Relaxed structures from a DFT study of Zr on W's site beside a vacancy of S in free-standing monolayer 2H-WS2

They can include metastable forms and reference structures, such as a clean host or a free molecule. Learned potentials proposed many of the starting structures, and made any amorphous part.

A slab (S71W35Zr, charge +2, net moment 2 μB), relaxed in rev-vdW-DF2:
107
Lattice="19.0394 0 0 -9.5197 16.4886 0 0 0 19" pbc="T T F"
S -0.001 1.929 7.838
S 3.195 1.839 7.917
S 15.844 1.839 7.92
S -1.623 4.647 7.873
S 1.622 4.647 7.872
S 0 7.368 7.94
S 6.358 1.842 7.986
S 9.52 1.842 8.001
S 12.682 1.842 7.988
S 4.781 4.588 7.974
S 7.94 4.585 8.002
S 11.1 4.585 8.003
S 14.258 4.587 7.976
S -3.187 7.346 7.967
S 3.187 7.347 7.966
S 6.353 7.331 7.994
S 9.52 7.329 8.01
S 12.686 7.33 7.995
S -4.756 10.07 7.995
S -1.587 10.09 7.974
S 1.587 10.09 7.974
S 4.756 10.071 7.995
S 7.937 10.071 8.01
S 11.102 10.07 8.01
S -6.314 12.791 7.994
S -3.159 12.821 7.989
S 0 12.83 7.985
S 3.159 12.821 7.99
S 6.314 12.792 7.996
S 9.519 12.836 8.024
S -7.876 15.525 7.989
S 7.875 15.526 7.991
S -4.71 15.559 7.975
S -1.572 15.576 7.989
S 1.572 15.576 7.99
S 4.711 15.56 7.978
W -1.567 2.825 9.393
W 1.567 2.824 9.392
W 4.739 2.752 9.537
W 14.3 2.752 9.54
W -3.17 5.504 9.531
W 0 5.497 9.473
W 3.17 5.505 9.53
W -1.589 8.25 9.537
W 1.589 8.25 9.537
W -6.306 16.486 9.526
W 6.306 16.486 9.529
W 6.366 0.006 9.563
W 9.52 0.008 9.574
W 12.674 0.006 9.565
Zr 0 0.116 9.58
W 7.929 2.75 9.577
W 11.11 2.751 9.579
W 6.347 5.501 9.569
W 9.52 5.499 9.584
W 12.692 5.501 9.571
W -4.758 8.24 9.568
W 4.758 8.24 9.567
W 7.926 8.239 9.585
W 11.113 8.239 9.585
W -3.162 10.988 9.566
W 0 10.995 9.558
W 3.162 10.988 9.566
W 6.34 10.974 9.579
W 9.52 11.005 9.589
W 12.699 10.974 9.578
W -7.87 13.707 9.58
W -4.741 13.739 9.566
W -1.579 13.742 9.567
W 1.579 13.742 9.568
W 4.741 13.739 9.568
W 7.87 13.707 9.581
S 6.319 1.841 11.136
S 12.72 1.841 11.138
S 3.043 1.86 11.054
S 15.997 1.86 11.056
S -1.54 4.552 11.053
S 1.541 4.552 11.051
S 4.738 4.576 11.121
S 14.302 4.576 11.123
S -3.156 7.318 11.125
S 0 7.303 11.089
S 3.156 7.317 11.125
S -4.742 10.064 11.149
S -1.577 10.065 11.134
S 1.577 10.064 11.134
S 4.742 10.063 11.149
S -3.158 12.821 11.145
S 0 12.82 11.145
S 3.157 12.82 11.146
S 9.52 12.845 11.143
S -7.845 15.555 11.138
S -4.735 15.585 11.13
S -1.582 15.575 11.148
S 1.581 15.575 11.15
S 4.735 15.585 11.133
S 7.846 15.555 11.14
S 9.519 1.838 11.156
S 7.925 4.581 11.156
S 11.114 4.582 11.157
S 6.335 7.323 11.156
S 9.52 7.327 11.162
S 12.705 7.324 11.157
S 7.93 10.072 11.16
S 11.11 10.072 11.16
S -6.303 12.799 11.156
S 6.303 12.798 11.157

A slab (S71W35Zr, charge +1, net moment 3 μB), relaxed in rev-vdW-DF2:
107
Lattice="19.0394 0 0 -9.5197 16.4886 0 0 0 19" pbc="T T F"
S -0.001 1.927 7.843
S 3.19 1.837 7.916
S 15.849 1.837 7.918
S -1.622 4.646 7.871
S 1.622 4.647 7.87
S 0 7.367 7.939
S 6.357 1.842 7.98
S 9.52 1.84 7.995
S 12.683 1.843 7.981
S 4.778 4.586 7.971
S 7.938 4.585 7.998
S 11.102 4.585 7.999
S 14.262 4.586 7.973
S -3.186 7.346 7.965
S 3.186 7.346 7.965
S 6.354 7.332 7.992
S 9.52 7.327 8.006
S 12.686 7.331 7.993
S -4.757 10.071 7.99
S -1.589 10.09 7.972
S 1.589 10.09 7.972
S 4.757 10.071 7.99
S 7.935 10.071 8.004
S 11.105 10.071 8.005
S -6.323 12.795 7.989
S -3.161 12.821 7.985
S 0 12.828 7.981
S 3.161 12.821 7.985
S 6.323 12.796 7.99
S 9.52 12.824 8.011
S -7.87 15.522 7.962
S 7.87 15.523 7.963
S -4.714 15.557 7.967
S -1.575 15.576 7.985
S 1.575 15.577 7.986
S 4.714 15.557 7.968
W -1.561 2.828 9.394
W 1.561 2.829 9.393
W 4.739 2.749 9.533
W 14.3 2.749 9.535
W -3.169 5.504 9.529
W 0 5.496 9.472
W 3.169 5.504 9.528
W -1.588 8.25 9.535
W 1.588 8.25 9.535
W -6.306 16.486 9.517
W 6.306 16.486 9.518
W 6.358 0.007 9.556
W 9.52 0.006 9.568
W 12.681 0.007 9.557
Zr 0 0.076 9.553
W 7.931 2.751 9.571
W 11.109 2.751 9.572
W 6.343 5.501 9.566
W 9.52 5.497 9.579
W 12.696 5.501 9.567
W -4.757 8.241 9.564
W 4.757 8.241 9.563
W 7.93 8.241 9.58
W 11.109 8.241 9.581
W -6.336 10.978 9.574
W -3.167 10.99 9.562
W 0 10.994 9.554
W 3.167 10.99 9.562
W 6.336 10.978 9.574
W 9.52 10.994 9.582
W -7.89 13.712 9.571
W -4.745 13.737 9.56
W -1.579 13.743 9.562
W 1.579 13.743 9.563
W 4.745 13.737 9.561
W 7.89 13.712 9.571
S 3.043 1.856 11.049
S 6.319 1.841 11.13
S 9.52 1.835 11.149
S 12.72 1.84 11.132
S 15.996 1.857 11.051
S -1.54 4.553 11.056
S 1.541 4.553 11.055
S 4.737 4.573 11.117
S 7.924 4.581 11.149
S 11.115 4.581 11.15
S 14.303 4.573 11.119
S -3.156 7.318 11.122
S 0 7.303 11.087
S 3.156 7.318 11.121
S 6.336 7.324 11.15
S -4.744 10.066 11.146
S -1.58 10.067 11.13
S 1.58 10.066 11.129
S 4.744 10.065 11.145
S -6.315 12.806 11.148
S -3.161 12.823 11.14
S 0 12.82 11.139
S 3.161 12.823 11.14
S 6.315 12.806 11.148
S 9.52 12.836 11.139
S -7.849 15.559 11.139
S -4.742 15.584 11.124
S -1.586 15.577 11.14
S 1.585 15.577 11.141
S 4.743 15.584 11.125
S 7.85 15.559 11.14
S 9.52 7.325 11.157
S 12.703 7.325 11.151
S 7.928 10.074 11.155
S 11.111 10.074 11.155

A slab (S71W35Zr, net moment 2 μB), relaxed in rev-vdW-DF2:
107
Lattice="19.0394 0 0 -9.5197 16.4886 0 0 0 19" pbc="T T F"
S -0.001 1.927 7.842
S 3.198 1.841 7.915
S 15.841 1.841 7.918
S -1.624 4.634 7.882
S 1.623 4.634 7.88
S 0 7.361 7.942
S 6.357 1.841 7.982
S 9.52 1.841 7.998
S 12.683 1.841 7.984
S 4.778 4.59 7.973
S 7.939 4.586 7.999
S 11.101 4.585 8.001
S 14.262 4.59 7.975
S -3.186 7.344 7.969
S 3.186 7.344 7.967
S 6.353 7.332 7.996
S 9.52 7.33 8.009
S 12.687 7.331 7.997
S -4.757 10.071 7.994
S -1.587 10.087 7.975
S 1.587 10.087 7.975
S 4.757 10.072 7.994
S 7.936 10.073 8.008
S 11.104 10.073 8.008
S -6.318 12.794 7.988
S -3.162 12.82 7.986
S 0 12.828 7.984
S 3.162 12.821 7.987
S 6.318 12.795 7.989
S 9.52 12.83 8.018
S -7.873 15.517 7.962
S 7.872 15.517 7.964
S -4.717 15.561 7.971
S -1.573 15.574 7.985
S 1.574 15.575 7.985
S 4.718 15.562 7.973
W -1.562 2.804 9.399
W 1.562 2.804 9.397
W 3.204 0.009 9.515
W 15.835 0.009 9.518
Zr 0 0.082 9.546
W 4.745 2.754 9.535
W 14.295 2.754 9.537
W -3.169 5.504 9.532
W 0 5.492 9.476
W 3.169 5.504 9.53
W -1.587 8.246 9.538
W 1.587 8.246 9.537
W 6.363 0.004 9.556
W 9.52 0.005 9.568
W 12.677 0.004 9.558
W 7.929 2.752 9.572
W 11.11 2.752 9.573
W 6.345 5.499 9.567
W 9.52 5.498 9.581
W 12.694 5.499 9.569
W -4.756 8.241 9.567
W 4.756 8.241 9.566
W 7.93 8.243 9.582
W 11.11 8.243 9.583
W -6.337 10.98 9.576
W -3.164 10.989 9.563
W 0 10.993 9.555
W 3.164 10.99 9.563
W 6.337 10.98 9.576
W 9.52 10.997 9.585
W -7.879 13.712 9.571
W -4.744 13.737 9.56
W -1.581 13.742 9.563
W 1.581 13.742 9.563
W 4.744 13.737 9.562
W 7.879 13.713 9.572
S 6.32 1.838 11.13
S 9.519 1.836 11.147
S 12.719 1.838 11.132
S 3.06 1.857 11.053
S 15.98 1.857 11.055
S -1.541 4.541 11.054
S 1.542 4.541 11.052
S 4.738 4.576 11.12
S 14.301 4.576 11.122
S -3.155 7.317 11.125
S 0 7.299 11.09
S 3.156 7.316 11.123
S 6.335 7.324 11.15
S -4.743 10.067 11.146
S -1.578 10.065 11.13
S 1.578 10.064 11.13
S 4.743 10.067 11.146
S -3.162 12.823 11.139
S 0 12.821 11.138
S 3.162 12.823 11.14
S 9.52 12.845 11.136
S -7.854 15.56 11.137
S -4.747 15.589 11.118
S -1.584 15.575 11.141
S 1.583 15.575 11.142
S 4.747 15.589 11.12
S 7.855 15.559 11.138
S 7.925 4.58 11.15
S 11.113 4.58 11.151
S 9.519 7.328 11.158
S 12.704 7.324 11.151
S 7.929 10.076 11.157
S 11.11 10.076 11.157
S -6.31 12.807 11.151
S 6.31 12.807 11.152

A slab (S71W35Zr, charge -1, net moment 1 μB), relaxed in rev-vdW-DF2:
107
Lattice="19.0394 0 0 -9.5197 16.4886 0 0 0 19" pbc="T T F"
S -0.001 1.939 7.805
S -1.614 4.624 7.925
S 1.613 4.624 7.925
S 3.183 1.847 7.957
S 6.354 1.839 8.019
S 9.52 1.84 8.037
S 12.686 1.839 8.021
S 15.856 1.846 7.959
S 4.771 4.589 8.013
S 7.937 4.584 8.039
S 11.103 4.584 8.04
S 14.268 4.589 8.015
S -3.183 7.342 8.008
S 3.183 7.342 8.007
S 6.351 7.331 8.037
S 9.52 7.329 8.047
S 12.689 7.331 8.038
S 0 7.365 7.98
S -4.755 10.07 8.032
S -1.587 10.087 8.016
S 1.587 10.088 8.016
S 4.755 10.071 8.032
S 7.934 10.073 8.044
S 11.106 10.073 8.044
S -6.318 12.795 8.025
S -3.16 12.82 8.024
S 0 12.827 8.024
S 3.161 12.821 8.024
S 6.318 12.795 8.027
S 9.52 12.827 8.045
S -7.87 15.518 7.981
S 7.869 15.518 7.982
S -4.721 15.563 8.007
S -1.574 15.573 8.023
S 1.575 15.574 8.024
S 4.721 15.563 8.009
W -1.534 2.788 9.444
W 1.533 2.788 9.444
Zr 0 0.132 9.539
W 0 5.499 9.511
W 3.194 0.008 9.551
W 6.36 0.003 9.592
W 9.52 0.002 9.606
W 12.679 0.003 9.594
W 15.845 0.008 9.552
W 4.741 2.751 9.572
W 7.927 2.75 9.609
W 11.112 2.75 9.61
W 14.299 2.751 9.574
W -3.164 5.501 9.568
W 3.164 5.501 9.567
W 6.342 5.497 9.606
W 9.52 5.496 9.619
W 12.698 5.497 9.607
W -4.752 8.24 9.605
W -1.586 8.247 9.578
W 1.586 8.247 9.578
W 4.752 8.24 9.605
W 7.931 8.244 9.62
W 11.109 8.244 9.62
W -6.334 10.98 9.612
W -3.165 10.991 9.602
W 0 10.993 9.595
W 3.165 10.991 9.603
W 6.334 10.98 9.613
W 9.52 10.999 9.616
W -7.889 13.722 9.596
W -4.742 13.737 9.596
W -1.581 13.742 9.601
W 1.581 13.742 9.602
W 4.742 13.737 9.598
W 7.89 13.722 9.597
S 3.053 1.858 11.085
S 15.987 1.858 11.086
S -1.529 4.533 11.093
S 1.529 4.533 11.092
S 0 7.301 11.13
S 6.317 1.836 11.167
S 9.519 1.834 11.183
S 12.722 1.836 11.169
S 4.733 4.573 11.157
S 7.924 4.579 11.187
S 11.115 4.579 11.188
S 14.307 4.573 11.159
S -3.152 7.313 11.163
S 3.152 7.312 11.162
S 6.335 7.324 11.186
S 9.52 7.328 11.195
S 12.704 7.324 11.187
S -4.744 10.068 11.183
S -1.579 10.066 11.169
S 1.579 10.066 11.169
S 4.744 10.067 11.184
S 7.93 10.08 11.191
S 11.11 10.08 11.191
S -6.318 12.814 11.179
S -3.164 12.825 11.177
S 0 12.821 11.176
S 3.163 12.825 11.179
S 6.319 12.814 11.18
S 9.52 12.85 11.166
S -7.869 15.575 11.152
S -4.753 15.589 11.153
S -1.586 15.575 11.177
S 1.586 15.575 11.178
S 4.753 15.589 11.154
S 7.87 15.575 11.152

A slab (S71W35Zr, charge -2), relaxed in rev-vdW-DF2:
107
Lattice="19.0394 0 0 -9.5197 16.4886 0 0 0 19" pbc="T T F"
S 0 1.912 7.807
S -1.608 4.612 7.929
S 1.608 4.612 7.927
S 3.173 1.841 7.965
S 6.348 1.837 8.023
S 9.52 1.837 8.04
S 12.692 1.837 8.025
S 15.866 1.841 7.968
S 4.767 4.585 8.015
S 7.935 4.581 8.042
S 11.105 4.581 8.043
S 14.273 4.585 8.017
S -3.181 7.339 8.009
S 3.18 7.34 8.008
S 6.349 7.33 8.038
S 9.52 7.327 8.048
S 12.691 7.329 8.039
S 0 7.362 7.98
S -4.757 10.074 8.031
S -1.588 10.089 8.015
S 1.588 10.089 8.015
S 4.757 10.074 8.031
S 7.933 10.073 8.043
S 11.107 10.073 8.043
S -6.333 12.806 8.025
S -3.167 12.823 8.025
S 0 12.829 8.024
S 3.167 12.824 8.026
S 6.333 12.806 8.026
S 9.519 12.82 8.036
S -7.877 15.522 7.952
S 7.876 15.523 7.953
S -4.735 15.565 8.008
S -1.579 15.574 8.027
S 1.58 15.574 8.028
S 4.735 15.565 8.01
Zr 0 0.08 9.539
W -1.517 2.78 9.452
W 1.517 2.78 9.451
W 0 5.498 9.513
W 3.184 0.008 9.554
W 6.35 0 9.594
W 9.52 0 9.608
W 12.689 0 9.596
W 15.856 0.008 9.556
W 4.735 2.75 9.575
W 7.925 2.747 9.612
W 11.114 2.747 9.613
W 14.305 2.75 9.577
W -3.158 5.498 9.569
W 3.159 5.498 9.567
W 6.338 5.495 9.606
W 9.52 5.495 9.62
W 12.701 5.495 9.608
W -4.75 8.242 9.604
W -1.584 8.248 9.577
W 1.584 8.247 9.577
W 4.75 8.242 9.603
W 7.93 8.244 9.618
W 11.11 8.244 9.619
W -6.334 10.987 9.61
W -3.167 10.993 9.601
W 0 10.994 9.594
W 3.167 10.993 9.601
W 6.335 10.987 9.61
W 9.52 10.995 9.613
W -7.915 13.728 9.594
W -4.752 13.739 9.596
W -1.584 13.741 9.601
W 1.584 13.741 9.602
W 4.752 13.739 9.598
W 7.915 13.728 9.594
S 3.047 1.852 11.088
S 15.993 1.852 11.09
S -1.525 4.53 11.098
S 1.525 4.53 11.097
S 0 7.302 11.129
S 6.311 1.834 11.168
S 9.519 1.832 11.184
S 12.727 1.834 11.17
S 4.728 4.572 11.158
S 7.922 4.577 11.187
S 11.117 4.578 11.188
S 14.312 4.572 11.16
S -3.15 7.313 11.161
S 3.151 7.312 11.16
S 6.333 7.324 11.184
S 9.52 7.328 11.193
S 12.706 7.325 11.185
S -4.746 10.072 11.182
S -1.58 10.067 11.167
S 1.58 10.067 11.167
S 4.746 10.071 11.181
S 7.929 10.081 11.188
S 11.111 10.081 11.188
S -6.335 12.824 11.177
S -3.17 12.826 11.176
S 0 12.822 11.176
S 3.17 12.826 11.177
S 6.335 12.824 11.178
S 9.52 12.841 11.169
S -7.882 15.576 11.177
S -4.767 15.588 11.156
S -1.591 15.574 11.177
S 1.59 15.574 11.178
S 4.767 15.588 11.158
S 7.882 15.576 11.178
